Relaxed crystal structures

RhBi2 (P-1), relaxed in optB86b-vdW:
{"group": "P-1", "cell": {"a": 6.804, "b": 7.068, "c": 7.107, "alpha": 104.71, "beta": 100.61, "gamma": 105.84}, "sites": [["Rh", "2i", 0.0432, 0.0393, 0.2153], ["Rh", "2i", 0.0446, 0.5956, 0.2182], ["Bi", "2i", 0.2219, 0.4369, 0.5161], ["Bi", "2i", 0.2415, 0.9532, 0.5375], ["Bi", "2i", 0.2514, 0.812, 0.9916], ["Bi", "2i", 0.2655, 0.3342, 0.0477]]}

PdBi2 (I4/mmm), relaxed in optB86b-vdW:
{"group": "I4/mmm", "cell": {"a": 3.392, "c": 12.87}, "sites": [["Pd", "2a", 0, 0, 0], ["Bi", "4e", 0, 0, 0.363]]}

PbBi (P4/nmm), relaxed in optB86b-vdW:
{"group": "P4/nmm", "origin": 1, "cell": {"a": 5.3, "c": 4.545}, "sites": [["Pb", "2a", 0, 0, 0], ["Bi", "2c", 0, 0.5, 0.422]]}

LiBi2 (I4/mmm), relaxed in optB86b-vdW:
{"group": "I4/mmm", "cell": {"a": 3.472, "c": 12.782}, "sites": [["Li", "2a", 0, 0, 0], ["Bi", "4e", 0, 0, 0.3658]]}

MgBi2 (I4/mmm), relaxed in optB86b-vdW:
{"group": "I4/mmm", "cell": {"a": 3.778, "c": 11.9}, "sites": [["Mg", "2a", 0, 0, 0], ["Bi", "4e", 0, 0, 0.3615]]}

AuBi2 (I4/mmm), relaxed in optB86b-vdW:
{"group": "I4/mmm", "cell": {"a": 3.671, "c": 11.611}, "sites": [["Au", "2a", 0, 0, 0], ["Bi", "4e", 0, 0, 0.3537]]}

AuPbBi (P4/nmm), relaxed in optB86b-vdW:
{"group": "P4/nmm", "origin": 2, "cell": {"a": 3.535, "c": 12.574}, "sites": [["Bi", "2c", 0.25, 0.25, 0.1061], ["Au", "2c", 0.25, 0.25, 0.7526], ["Pb", "2c", 0.25, 0.25, 0.3942]]}

Pb2Bi (P-3m1), relaxed in optB86b-vdW:
{"group": "P-3m1", "cell": {"a": 3.496, "c": 17.471}, "sites": [["Bi", "2d", "1/3", "2/3", 0.085], ["Pb", "2d", "1/3", "2/3", 0.7507], ["Pb", "2d", "1/3", "2/3", 0.4176]]}

InSnBi2 (P-4m2), relaxed in optB88-vdW:
{"group": "P-4m2", "cell": {"a": 5.137, "c": 4.799}, "sites": [["In", "1a", 0, 0, 0], ["Sn", "1b", 0.5, 0.5, 0], ["Bi", "2g", 0, 0.5, 0.3792]]}

Pd2PbBi4 (I4/mmm), relaxed in optB86b-vdW:
{"group": "I4/mmm", "cell": {"a": 3.407, "c": 30.792}, "sites": [["Pb", "2a", 0, 0, 0], ["Bi", "4e", 0, 0, 0.4119], ["Pd", "4e", 0, 0, 0.1466], ["Bi", "4e", 0, 0, 0.2972]]}

PdPb2Bi2 (P4/nmm), relaxed in optB86b-vdW:
{"group": "P4/nmm", "origin": 2, "cell": {"a": 3.419, "c": 23.187}, "sites": [["Bi", "2c", 0.25, 0.25, 0.0622], ["Pd", "2c", 0.25, 0.25, 0.8632], ["Bi", "2c", 0.25, 0.25, 0.2134], ["Pb", "2c", 0.25, 0.25, 0.6682], ["Pb", "2c", 0.25, 0.25, 0.4425]]}

Pd2Pb4Bi5 (I4/mmm), relaxed in optB86b-vdW:
{"group": "I4/mmm", "cell": {"a": 3.413, "c": 51.994}, "sites": [["Bi", "2a", 0, 0, 0], ["Pb", "4e", 0, 0, 0.4484], ["Pb", "4e", 0, 0, 0.1012], ["Bi", "4e", 0, 0, 0.3457], ["Pd", "4e", 0, 0, 0.1886], ["Bi", "4e", 0, 0, 0.2781]]}

PdPb3Bi2 (P4/nmm), relaxed in optB86b-vdW:
{"group": "P4/nmm", "origin": 2, "cell": {"a": 3.434, "c": 28.131}, "sites": [["Bi", "2c", 0.25, 0.25, 0.0513], ["Pd", "2c", 0.25, 0.25, 0.8875], ["Bi", "2c", 0.25, 0.25, 0.1753], ["Pb", "2c", 0.25, 0.25, 0.7276], ["Pb", "2c", 0.25, 0.25, 0.3623], ["Pb", "2c", 0.25, 0.25, 0.5451]]}

PdPb3Bi2 (P4/mmm), relaxed in optB86b-vdW:
{"group": "P4/mmm", "cell": {"a": 3.443, "c": 14.015}, "sites": [["Pd", "1a", 0, 0, 0], ["Bi", "2h", 0.5, 0.5, 0.1247], ["Pb", "2g", 0, 0, 0.3168], ["Pb", "1d", 0.5, 0.5, 0.5]]}

PdPb3Bi2 (I4/mcm), relaxed in optB86b-vdW:
{"group": "I4/mcm", "cell": {"a": 6.745, "c": 30.123}, "sites": [["Pb", "8h", 0.1791, 0.6791, 0], ["Pb", "16l", 0.3233, 0.8233, 0.0986], ["Pd", "8f", 0, 0, 0.153], ["Bi", "16l", 0.1708, 0.6708, 0.2007]]}
